Relaxed structures: Fm-3m Ir(111) on P63mc CdS(10-10)

9 cells of Ir(111) on 2 of CdS(10-10), with [10-1] along [1-21-3]; the film is strained by +2.1% and −4.0% in the plane and +0.5% along its normal. The learned potential PET-MAD placed the film on the substrate, for up to three pairs of terminations. DFT then relaxed up to 6 Å on each side of the interface, with the rest of the substrate held and the rest of the film rigid, and the same atoms of each slab alone.

The strained slab of Fm-3m Ir(111) alone (Ir54), relaxed in r2SCAN+rVV10:
54
Lattice="4.1492 6.7608 0 -4.1492 6.7608 0 0 0 24" pbc="T T F"
Ir 0.674 2.416 6.491
Ir -0.709 4.669 6.491
Ir 2.057 4.669 6.491
Ir -2.092 6.923 6.491
Ir 0.674 6.923 6.491
Ir 3.44 6.923 6.491
Ir -0.709 9.176 6.491
Ir 2.057 9.176 6.491
Ir 0.674 11.43 6.491
Ir -0.709 1.7 8.675
Ir -2.092 3.954 8.675
Ir 0.674 3.954 8.675
Ir -3.475 6.207 8.675
Ir -0.709 6.207 8.675
Ir 2.057 6.207 8.675
Ir -2.092 8.461 8.675
Ir 0.674 8.461 8.675
Ir -0.709 10.714 8.675
Ir -0.709 3.238 10.892
Ir -2.092 5.492 10.892
Ir 0.674 5.492 10.892
Ir -3.475 7.746 10.892
Ir -0.709 7.746 10.892
Ir 2.057 7.745 10.892
Ir -2.092 9.999 10.892
Ir 0.674 9.999 10.892
Ir -0.709 12.253 10.892
Ir 0.674 2.497 13.12
Ir -0.709 4.751 13.12
Ir 2.057 4.751 13.12
Ir -2.092 7.005 13.12
Ir 0.674 7.005 13.12
Ir 3.44 7.005 13.12
Ir -0.709 9.258 13.12
Ir 2.057 9.258 13.12
Ir 0.674 11.512 13.12
Ir -0.707 1.774 15.325
Ir -2.09 4.028 15.325
Ir 0.676 4.028 15.325
Ir -3.473 6.281 15.325
Ir -0.707 6.281 15.325
Ir 2.059 6.281 15.325
Ir -2.09 8.535 15.325
Ir 0.676 8.535 15.325
Ir -0.707 10.789 15.325
Ir -0.708 3.309 17.5
Ir -2.091 5.562 17.5
Ir 0.675 5.562 17.5
Ir -3.474 7.816 17.5
Ir -0.708 7.816 17.5
Ir 2.058 7.816 17.5
Ir -2.091 10.069 17.5
Ir 0.675 10.069 17.5
Ir -0.708 12.323 17.5
